Relaxed structures from a DFT study of acetic acid adsorbed on GaN(0001), with NH2 on three in four of the top Ga atoms and NH3 on the rest

They can include metastable forms and reference structures, such as a clean host or a free molecule. Learned potentials proposed many of the starting structures, and made any amorphous part.

A slab (C2Ga48H40N60O2), relaxed in r2SCAN+rVV10 with the first 57 atoms held:
152
Lattice="11.0056 0 0 -5.5028 9.5311 0 0 0 33" pbc="T T F"
H 1.828 0.011 5
H -0.904 1.588 5
H 1.828 3.165 5
H 7.331 3.188 5
H 4.598 4.766 5
H 7.33 6.342 5
H 1.827 6.365 5
H -0.904 7.942 5
H 1.828 9.52 5
N 7.339 0.003 6.02
N 4.586 1.588 5.954
N 10.085 1.588 6.02
N 1.836 3.18 6.02
N 7.339 3.174 6.02
N -0.917 4.766 5.954
N 4.582 4.766 6.02
N -3.667 6.357 6.02
N 1.836 6.351 6.02
N -0.921 7.942 6.02
N 4.586 7.943 5.954
N -3.667 9.528 6.02
Ga 3.708 0.068 6.603
Ga 0.917 1.588 6.64
Ga 6.341 1.589 6.604
Ga 3.708 3.109 6.603
Ga -1.795 3.245 6.604
Ga 0.839 4.766 6.603
Ga 6.42 4.766 6.64
Ga -1.795 6.286 6.603
Ga 3.708 6.422 6.603
Ga 0.917 7.943 6.64
Ga 6.342 7.943 6.603
Ga 3.708 9.463 6.604
N 3.668 0 8.56
N 9.171 0 8.56
N 0.917 1.589 8.56
N 6.42 1.589 8.56
N -1.834 3.177 8.56
N 3.668 3.177 8.56
N 0.917 4.766 8.56
N 6.42 4.766 8.56
N -1.834 6.354 8.56
N 3.668 6.354 8.56
N -4.586 7.943 8.56
N 0.917 7.943 8.56
Ga 1.834 0 9.198
Ga 7.337 0 9.198
Ga -0.917 1.589 9.198
Ga 4.586 1.589 9.198
Ga 1.834 3.177 9.198
Ga 7.337 3.177 9.198
Ga -0.917 4.766 9.198
Ga 4.586 4.766 9.198
Ga -3.668 6.354 9.198
Ga 1.834 6.354 9.198
Ga -0.917 7.943 9.198
Ga 4.586 7.943 9.198
N 1.836 0.004 11.143
N -0.912 1.586 11.139
N 4.587 1.587 11.147
N 1.829 3.172 11.135
N 7.337 3.182 11.139
N -0.919 4.766 11.146
N 4.593 4.766 11.135
N 1.831 6.361 11.136
N 7.334 6.354 11.143
N -0.915 7.94 11.144
N 4.588 7.945 11.146
N 1.83 9.529 11.139
Ga 9.165 0.005 11.782
Ga 0.918 1.586 11.805
Ga 6.427 1.593 11.783
Ga 3.663 3.184 11.772
Ga 9.172 3.169 11.784
Ga 0.922 4.767 11.777
Ga 6.422 4.766 11.803
Ga 3.666 6.349 11.775
Ga -1.839 6.356 11.792
Ga -4.58 7.947 11.79
Ga 0.916 7.944 11.803
Ga -1.834 9.524 11.791
N 9.155 0.005 13.726
N 0.919 1.583 13.745
N 6.429 1.6 13.732
N 3.659 3.189 13.707
N 9.175 3.161 13.725
N 0.926 4.769 13.714
N 6.422 4.767 13.742
N 3.665 6.346 13.713
N -1.844 6.35 13.743
N 0.917 7.947 13.743
N -4.582 7.954 13.741
N -1.825 9.523 13.743
Ga 4.582 1.604 14.276
Ga -0.909 4.756 14.29
Ga 4.575 7.941 14.281
Ga 1.848 0.01 14.414
Ga 7.319 0.006 14.39
Ga -0.909 1.577 14.4
Ga 1.83 3.18 14.392
Ga 7.347 3.191 14.403
Ga 4.584 4.764 14.385
Ga 1.838 6.355 14.393
Ga 7.322 6.356 14.405
Ga -0.908 7.928 14.412
N 7.325 0.025 16.34
N 1.998 0.158 16.309
N 10.105 1.406 16.313
N 4.608 1.746 16.256
N 1.727 3.195 16.303
N 7.486 3.289 16.312
N -0.846 4.661 16.278
N 4.62 4.666 16.299
N 1.901 6.446 16.305
N 7.117 6.407 16.306
N -0.85 7.7 16.297
N 4.516 7.902 16.275
H 4.654 2.761 16.496
H -0.004 4.108 16.537
H 8.278 0.315 16.571
H 5.422 1.256 16.624
H 1.842 2.218 16.584
H -1.718 4.205 16.594
H 5.415 5.24 16.587
H -0.761 5.612 16.648
H 0.988 6.825 16.577
H 5.314 7.348 16.607
H 3.628 7.445 16.554
H 1.802 8.573 16.615
H 4.562 8.875 16.613
H 3.762 1.335 16.658
H -0.04 1.804 16.678
H 9.387 1.995 16.726
H 7.463 2.361 16.723
H 2.538 3.652 16.709
H 6.659 3.737 16.698
H 3.822 5.151 16.699
H 1.894 5.515 16.712
H -3.619 7.299 16.704
H -1.748 7.4 16.659
H -2.788 9.108 16.728
H 7.597 5.674 16.818
H 1.153 0.059 16.859
H -0.556 8.468 16.895
H 6.83 0.563 17.851
O 4.7 0.01 18.71
O 6.737 0.944 18.799
C 5.553 0.638 19.312
C 5.378 1.162 20.706
H 5.487 2.248 20.701
H 4.4 0.886 21.088
H 6.163 0.765 21.349

A slab (C2Ga48H40N60O2), relaxed in r2SCAN+rVV10 with the first 57 atoms held:
152
Lattice="11.0056 0 0 -5.5028 9.5311 0 0 0 33" pbc="T T F"
H 1.828 0.011 5
H -0.904 1.588 5
H 1.828 3.165 5
H 7.331 3.188 5
H 4.598 4.766 5
H 7.33 6.342 5
H 1.827 6.365 5
H -0.904 7.942 5
H 1.828 9.52 5
N 7.339 0.003 6.02
N 4.586 1.588 5.954
N 10.085 1.588 6.02
N 1.836 3.18 6.02
N 7.339 3.174 6.02
N -0.917 4.766 5.954
N 4.582 4.766 6.02
N -3.667 6.357 6.02
N 1.836 6.351 6.02
N -0.921 7.942 6.02
N 4.586 7.943 5.954
N -3.667 9.528 6.02
Ga 3.708 0.068 6.603
Ga 0.917 1.588 6.64
Ga 6.341 1.589 6.604
Ga 3.708 3.109 6.603
Ga -1.795 3.245 6.604
Ga 0.839 4.766 6.603
Ga 6.42 4.766 6.64
Ga -1.795 6.286 6.603
Ga 3.708 6.422 6.603
Ga 0.917 7.943 6.64
Ga 6.342 7.943 6.603
Ga 3.708 9.463 6.604
N 3.668 0 8.56
N 9.171 0 8.56
N 0.917 1.589 8.56
N 6.42 1.589 8.56
N -1.834 3.177 8.56
N 3.668 3.177 8.56
N 0.917 4.766 8.56
N 6.42 4.766 8.56
N -1.834 6.354 8.56
N 3.668 6.354 8.56
N -4.586 7.943 8.56
N 0.917 7.943 8.56
Ga 1.834 0 9.198
Ga 7.337 0 9.198
Ga -0.917 1.589 9.198
Ga 4.586 1.589 9.198
Ga 1.834 3.177 9.198
Ga 7.337 3.177 9.198
Ga -0.917 4.766 9.198
Ga 4.586 4.766 9.198
Ga -3.668 6.354 9.198
Ga 1.834 6.354 9.198
Ga -0.917 7.943 9.198
Ga 4.586 7.943 9.198
N 1.837 0.003 11.144
N -0.912 1.586 11.135
N 4.587 1.586 11.147
N 1.833 3.173 11.138
N 7.336 3.181 11.138
N -0.919 4.767 11.146
N 4.592 4.764 11.137
N 1.831 6.36 11.137
N 7.334 6.353 11.142
N -0.915 7.942 11.145
N 4.586 7.944 11.144
N 1.828 9.529 11.139
Ga 9.164 0.005 11.78
Ga 0.916 1.587 11.799
Ga 6.425 1.593 11.789
Ga 3.669 3.179 11.781
Ga 9.17 3.168 11.779
Ga 0.923 4.767 11.774
Ga 6.422 4.766 11.803
Ga 3.666 6.348 11.776
Ga -1.84 6.359 11.789
Ga -4.583 7.945 11.786
Ga 0.916 7.944 11.806
Ga -1.832 9.528 11.797
N 9.159 0.007 13.72
N 0.917 1.585 13.736
N 6.428 1.6 13.732
N 3.666 3.182 13.721
N 9.175 3.162 13.72
N 0.925 4.768 13.717
N 6.424 4.767 13.741
N 3.663 6.345 13.712
N -1.845 6.355 13.742
N 0.916 7.943 13.746
N -4.588 7.95 13.735
N -1.826 9.525 13.753
Ga 4.588 1.598 14.317
Ga -0.913 4.757 14.275
Ga 4.57 7.941 14.283
Ga 1.839 0.005 14.398
Ga 7.328 0.002 14.399
Ga -0.911 1.578 14.396
Ga 1.828 3.18 14.372
Ga 7.348 3.189 14.4
Ga 4.588 4.766 14.391
Ga 1.839 6.356 14.397
Ga 7.32 6.357 14.402
Ga -0.908 7.928 14.413
N 7.217 0.071 16.311
N 1.94 0.158 16.287
N 10.114 1.428 16.308
N 4.736 1.703 16.305
N 1.877 3.139 16.303
N 7.514 3.307 16.311
N -0.881 4.698 16.271
N 4.652 4.684 16.3
N 1.917 6.412 16.309
N 7.126 6.445 16.302
N -0.838 7.735 16.314
N 4.469 7.937 16.274
H 1.99 2.124 16.468
H 4.832 2.707 16.549
H 3.582 7.464 16.537
H 5.591 1.18 16.571
H 2.79 3.511 16.566
H -1.759 4.232 16.571
H -0.063 4.162 16.572
H 5.444 5.273 16.57
H -0.808 5.659 16.625
H 1.019 6.789 16.618
H -3.647 7.37 16.647
H 5.265 7.41 16.642
H 4.481 8.92 16.589
H 8.08 0.459 16.685
H -0.01 1.771 16.676
H 9.418 2.038 16.727
H 7.435 2.383 16.728
H 6.712 3.803 16.689
H 3.857 5.154 16.724
H 1.93 5.471 16.695
H -1.748 7.57 16.726
H 1.697 8.658 16.687
H -2.797 9.213 16.744
H 1.107 0.041 16.849
H 3.935 1.357 16.832
H 7.642 5.763 16.846
H -0.412 8.509 16.813
H 1.382 3.218 17.899
O 3.005 1.86 18.886
O 1.177 3.17 18.896
C 2.091 2.397 19.482
C 1.862 2.266 20.959
H 0.878 1.832 21.139
H 2.633 1.643 21.402
H 1.863 3.254 21.421

A slab (C2Ga48H40N60O2), relaxed in r2SCAN+rVV10 with the first 57 atoms held:
152
Lattice="11.0056 0 0 -5.5028 9.5311 0 0 0 33" pbc="T T F"
H 1.828 0.011 5
H -0.904 1.588 5
H 1.828 3.165 5
H 7.331 3.188 5
H 4.598 4.766 5
H 7.33 6.342 5
H 1.827 6.365 5
H -0.904 7.942 5
H 1.828 9.52 5
N 7.339 0.003 6.02
N 4.586 1.588 5.954
N 10.085 1.588 6.02
N 1.836 3.18 6.02
N 7.339 3.174 6.02
N -0.917 4.766 5.954
N 4.582 4.766 6.02
N -3.667 6.357 6.02
N 1.836 6.351 6.02
N -0.921 7.942 6.02
N 4.586 7.943 5.954
N -3.667 9.528 6.02
Ga 3.708 0.068 6.603
Ga 0.917 1.588 6.64
Ga 6.341 1.589 6.604
Ga 3.708 3.109 6.603
Ga -1.795 3.245 6.604
Ga 0.839 4.766 6.603
Ga 6.42 4.766 6.64
Ga -1.795 6.286 6.603
Ga 3.708 6.422 6.603
Ga 0.917 7.943 6.64
Ga 6.342 7.943 6.603
Ga 3.708 9.463 6.604
N 3.668 0 8.56
N 9.171 0 8.56
N 0.917 1.589 8.56
N 6.42 1.589 8.56
N -1.834 3.177 8.56
N 3.668 3.177 8.56
N 0.917 4.766 8.56
N 6.42 4.766 8.56
N -1.834 6.354 8.56
N 3.668 6.354 8.56
N -4.586 7.943 8.56
N 0.917 7.943 8.56
Ga 1.834 0 9.198
Ga 7.337 0 9.198
Ga -0.917 1.589 9.198
Ga 4.586 1.589 9.198
Ga 1.834 3.177 9.198
Ga 7.337 3.177 9.198
Ga -0.917 4.766 9.198
Ga 4.586 4.766 9.198
Ga -3.668 6.354 9.198
Ga 1.834 6.354 9.198
Ga -0.917 7.943 9.198
Ga 4.586 7.943 9.198
N 1.835 0.003 11.144
N -0.912 1.586 11.137
N 4.587 1.588 11.146
N 1.831 3.172 11.138
N 7.337 3.183 11.137
N -0.918 4.767 11.148
N 4.592 4.764 11.137
N 1.831 6.359 11.137
N 7.333 6.354 11.143
N -0.914 7.941 11.143
N 4.587 7.943 11.145
N 1.829 9.528 11.137
Ga 9.165 0.004 11.78
Ga 0.917 1.588 11.802
Ga 6.428 1.592 11.781
Ga 3.666 3.182 11.78
Ga 9.171 3.169 11.78
Ga 0.924 4.767 11.779
Ga 6.421 4.766 11.803
Ga 3.666 6.348 11.778
Ga -1.84 6.359 11.789
Ga -4.583 7.946 11.79
Ga 0.917 7.943 11.806
Ga -1.832 9.527 11.79
N 9.158 0.005 13.719
N 0.917 1.587 13.743
N 6.434 1.599 13.721
N 3.661 3.184 13.721
N 9.175 3.162 13.72
N 0.925 4.766 13.722
N 6.422 4.767 13.743
N 3.664 6.344 13.714
N -1.847 6.357 13.74
N 0.915 7.942 13.744
N -4.586 7.953 13.743
N -1.825 9.526 13.742
Ga 4.594 1.6 14.287
Ga -0.915 4.761 14.277
Ga 4.569 7.941 14.288
Ga 1.843 0.011 14.398
Ga 7.326 0.001 14.397
Ga 10.091 1.577 14.396
Ga 1.826 3.181 14.387
Ga 7.347 3.188 14.397
Ga 4.586 4.765 14.394
Ga 1.838 6.356 14.406
Ga 7.319 6.357 14.405
Ga -0.91 7.93 14.409
N 7.202 0.084 16.31
N 2.008 0.153 16.3
N 10.111 1.407 16.305
N 4.706 1.673 16.28
N 1.85 3.132 16.327
N 7.493 3.285 16.31
N -0.886 4.673 16.259
N 4.624 4.669 16.307
N 1.926 6.447 16.306
N 7.123 6.407 16.307
N -0.844 7.744 16.302
N 4.464 7.936 16.276
H 2.007 2.127 16.494
H -0.071 4.123 16.546
H 3.566 7.471 16.532
H 5.567 1.161 16.555
H 4.751 2.672 16.552
H 2.728 3.564 16.613
H -1.761 4.209 16.563
H 5.425 5.241 16.586
H 1.034 6.834 16.621
H 4.485 8.919 16.591
H 8.072 0.457 16.683
H 3.876 1.245 16.692
H -0.016 1.742 16.684
H 9.417 2.009 16.738
H 7.417 2.353 16.709
H 6.682 3.769 16.686
H 3.837 5.173 16.706
H -0.782 5.603 16.671
H -3.636 7.308 16.699
H 5.25 7.399 16.651
H -1.707 7.462 16.747
H 1.672 8.67 16.685
H -2.783 9.056 16.656
H 1.932 5.54 16.763
H 7.623 5.694 16.826
H -0.435 8.496 16.843
H 1.169 0.022 16.852
H 1.148 3.204 17.89
O 0.79 3.022 18.824
O 0.512 5.248 18.857
C 0.425 4.165 19.402
H -0.992 3.312 20.742
C -0.112 3.956 20.787
H -0.371 4.91 21.235
H 0.629 3.439 21.398

A slab (C2Ga48H40N60O2), relaxed in r2SCAN+rVV10 with the first 57 atoms held:
152
Lattice="11.0056 0 0 -5.5028 9.5311 0 0 0 33" pbc="T T F"
H 1.828 0.011 5
H -0.904 1.588 5
H 1.828 3.165 5
H 7.331 3.188 5
H 4.598 4.766 5
H 7.33 6.342 5
H 1.827 6.365 5
H -0.904 7.942 5
H 1.828 9.52 5
N 7.339 0.003 6.02
N 4.586 1.588 5.954
N 10.085 1.588 6.02
N 1.836 3.18 6.02
N 7.339 3.174 6.02
N -0.917 4.766 5.954
N 4.582 4.766 6.02
N -3.667 6.357 6.02
N 1.836 6.351 6.02
N -0.921 7.942 6.02
N 4.586 7.943 5.954
N -3.667 9.528 6.02
Ga 3.708 0.068 6.603
Ga 0.917 1.588 6.64
Ga 6.341 1.589 6.604
Ga 3.708 3.109 6.603
Ga -1.795 3.245 6.604
Ga 0.839 4.766 6.603
Ga 6.42 4.766 6.64
Ga -1.795 6.286 6.603
Ga 3.708 6.422 6.603
Ga 0.917 7.943 6.64
Ga 6.342 7.943 6.603
Ga 3.708 9.463 6.604
N 3.668 0 8.56
N 9.171 0 8.56
N 0.917 1.589 8.56
N 6.42 1.589 8.56
N -1.834 3.177 8.56
N 3.668 3.177 8.56
N 0.917 4.766 8.56
N 6.42 4.766 8.56
N -1.834 6.354 8.56
N 3.668 6.354 8.56
N -4.586 7.943 8.56
N 0.917 7.943 8.56
Ga 1.834 0 9.198
Ga 7.337 0 9.198
Ga -0.917 1.589 9.198
Ga 4.586 1.589 9.198
Ga 1.834 3.177 9.198
Ga 7.337 3.177 9.198
Ga -0.917 4.766 9.198
Ga 4.586 4.766 9.198
Ga -3.668 6.354 9.198
Ga 1.834 6.354 9.198
Ga -0.917 7.943 9.198
Ga 4.586 7.943 9.198
N 1.829 0.003 11.139
N -0.912 1.59 11.139
N 4.586 1.592 11.143
N 1.829 3.173 11.139
N 7.335 3.181 11.14
N -0.919 4.765 11.146
N 4.592 4.77 11.138
N 1.832 6.354 11.137
N 7.338 6.35 11.143
N -0.915 7.943 11.146
N 4.588 7.94 11.146
N 1.835 9.528 11.137
Ga 3.66 0.006 11.774
Ga 9.174 0.003 11.78
Ga 0.916 1.588 11.808
Ga 6.426 1.589 11.78
Ga 3.664 3.188 11.777
Ga 9.169 3.172 11.789
Ga 0.918 4.764 11.788
Ga 6.421 4.766 11.807
Ga -1.837 6.352 11.789
Ga 3.665 6.35 11.787
Ga -4.579 7.941 11.791
Ga 0.924 7.941 11.789
N 3.66 0.011 13.722
N 9.174 0.002 13.72
N 0.918 1.584 13.746
N 6.426 1.582 13.725
N 3.663 3.192 13.713
N 9.167 3.171 13.729
N 0.917 4.764 13.728
N 6.422 4.767 13.744
N 3.653 6.352 13.73
N -4.577 7.939 13.735
N 0.923 7.943 13.731
N -1.832 6.359 13.75
Ga 4.585 1.608 14.285
Ga -0.915 4.76 14.331
Ga 4.586 7.938 14.301
Ga -0.914 7.954 14.302
Ga -0.913 1.583 14.402
Ga 1.832 3.175 14.396
Ga 7.333 3.18 14.394
Ga 4.586 4.771 14.398
Ga 1.821 6.353 14.407
Ga 7.328 6.354 14.43
Ga -3.674 9.53 14.418
Ga 1.844 9.53 14.381
N 1.905 0.145 16.314
N 10.101 1.436 16.312
N 4.553 1.743 16.284
N 1.726 3.189 16.303
N 7.407 3.177 16.307
N -0.929 4.572 16.302
N 4.604 4.67 16.308
N 7.184 6.303 16.312
N 1.87 6.391 16.32
N 4.593 7.917 16.294
N -0.86 8.231 16.255
N 1.741 9.479 16.298
H 4.577 2.762 16.515
H -1.76 4.001 16.529
H -0.065 4.056 16.548
H -0.015 8.787 16.465
H 3.678 1.324 16.626
H 1.836 2.228 16.625
H 5.4 5.232 16.618
H 3.749 7.427 16.619
H 5.433 7.41 16.61
H 1.939 8.526 16.602
H -1.656 8.789 16.556
H 4.601 8.894 16.623
H 0.997 0.447 16.657
H 7.998 0.472 16.73
H 5.36 1.275 16.698
H 9.285 1.9 16.701
H -0.139 1.993 16.685
H 7.301 2.233 16.666
H 2.516 3.666 16.725
H 6.603 3.664 16.694
H 3.805 5.16 16.703
H 1.825 5.445 16.688
H 7.504 5.411 16.676
H 1.06 6.816 16.761
H -0.971 5.397 16.922
H -3.326 6.988 16.882
H -3.393 8.87 16.903
H -0.872 7.432 16.957
O -0.885 6.509 18.276
O -2.647 7.865 18.534
C -1.781 7.089 18.988
C -1.75 6.786 20.469
H -1.963 5.726 20.62
H -0.748 6.964 20.861
H -2.479 7.385 21.007

A slab (Ga48H36N60), relaxed in r2SCAN+rVV10 with the first 57 atoms held:
144
Lattice="11.0056 0 0 -5.5028 9.5311 0 0 0 29" pbc="T T F"
H 1.828 0.011 5
H -0.904 1.588 5
H 1.828 3.165 5
H 7.331 3.188 5
H 4.598 4.766 5
H 7.33 6.342 5
H 1.827 6.365 5
H -0.904 7.942 5
H 1.828 9.52 5
N 7.339 0.003 6.02
N 4.586 1.588 5.954
N 10.085 1.588 6.02
N 1.836 3.18 6.02
N 7.339 3.174 6.02
N -0.917 4.766 5.954
N 4.582 4.766 6.02
N -3.667 6.357 6.02
N 1.836 6.351 6.02
N -0.921 7.942 6.02
N 4.586 7.943 5.954
N -3.667 9.528 6.02
Ga 3.708 0.068 6.603
Ga 0.917 1.588 6.64
Ga 6.341 1.589 6.604
Ga 3.708 3.109 6.603
Ga -1.795 3.245 6.604
Ga 0.839 4.766 6.603
Ga 6.42 4.766 6.64
Ga -1.795 6.286 6.603
Ga 3.708 6.422 6.603
Ga 0.917 7.943 6.64
Ga 6.342 7.943 6.603
Ga 3.708 9.463 6.604
N 3.668 0 8.56
N 9.171 0 8.56
N 0.917 1.589 8.56
N 6.42 1.589 8.56
N -1.834 3.177 8.56
N 3.668 3.177 8.56
N 0.917 4.766 8.56
N 6.42 4.766 8.56
N -1.834 6.354 8.56
N 3.668 6.354 8.56
N -4.586 7.943 8.56
N 0.917 7.943 8.56
Ga 1.834 0 9.198
Ga 7.337 0 9.198
Ga -0.917 1.589 9.198
Ga 4.586 1.589 9.198
Ga 1.834 3.177 9.198
Ga 7.337 3.177 9.198
Ga -0.917 4.766 9.198
Ga 4.586 4.766 9.198
Ga -3.668 6.354 9.198
Ga 1.834 6.354 9.198
Ga -0.917 7.943 9.198
Ga 4.586 7.943 9.198
N 1.835 0.003 11.144
N -0.913 1.586 11.137
N 4.586 1.587 11.146
N 1.83 3.172 11.136
N 7.337 3.183 11.137
N -0.92 4.766 11.146
N 4.592 4.765 11.136
N 1.831 6.36 11.136
N 7.333 6.354 11.144
N -0.916 7.94 11.144
N 4.587 7.944 11.146
N 1.829 9.528 11.137
Ga 9.164 0.005 11.782
Ga 0.916 1.588 11.804
Ga 6.427 1.593 11.782
Ga 3.664 3.182 11.777
Ga 9.171 3.169 11.782
Ga 0.923 4.767 11.777
Ga 6.42 4.766 11.804
Ga 3.666 6.349 11.777
Ga -1.84 6.356 11.792
Ga -4.582 7.947 11.791
Ga 0.916 7.944 11.803
Ga -1.834 9.526 11.791
N 9.154 0.005 13.723
N 0.916 1.587 13.743
N 6.43 1.6 13.723
N 3.661 3.185 13.714
N 9.174 3.162 13.723
N 0.926 4.768 13.714
N 6.421 4.767 13.743
N 3.664 6.345 13.714
N -1.846 6.35 13.746
N 0.914 7.944 13.742
N -4.585 7.955 13.746
N -1.826 9.524 13.745
Ga 4.59 1.603 14.285
Ga -0.91 4.754 14.285
Ga 4.569 7.942 14.286
Ga 1.843 0.015 14.405
Ga 7.321 0.003 14.399
Ga 10.092 1.576 14.399
Ga 1.83 3.18 14.392
Ga 7.345 3.188 14.399
Ga 4.584 4.763 14.393
Ga 1.836 6.356 14.392
Ga 7.318 6.356 14.405
Ga -0.911 7.927 14.404
N 7.174 0.073 16.312
N 1.982 0.166 16.308
N 10.101 1.416 16.313
N 4.642 1.696 16.276
N 1.73 3.196 16.305
N 7.476 3.279 16.313
N -0.854 4.661 16.276
N 4.615 4.668 16.305
N 1.899 6.433 16.305
N 7.115 6.404 16.307
N -0.853 7.729 16.307
N 4.458 7.94 16.277
H 4.688 2.7 16.539
H -0.006 4.118 16.537
H 3.564 7.478 16.537
H 5.482 1.18 16.588
H 3.783 1.283 16.648
H 1.839 2.218 16.586
H -1.72 4.191 16.589
H 5.406 5.252 16.588
H -0.78 5.61 16.65
H 0.997 6.825 16.585
H 4.484 8.925 16.589
H 8.033 0.448 16.707
H -0.073 1.871 16.68
H 9.343 1.971 16.702
H 7.369 2.347 16.705
H 2.551 3.644 16.701
H 6.668 3.777 16.676
H 3.815 5.156 16.699
H 1.877 5.497 16.7
H -3.661 7.306 16.706
H 5.243 7.402 16.651
H -1.751 7.476 16.702
H 1.643 8.656 16.677
H -2.859 9.044 16.709
H 1.113 0.092 16.824
H 7.614 5.691 16.828
H -0.491 8.519 16.828
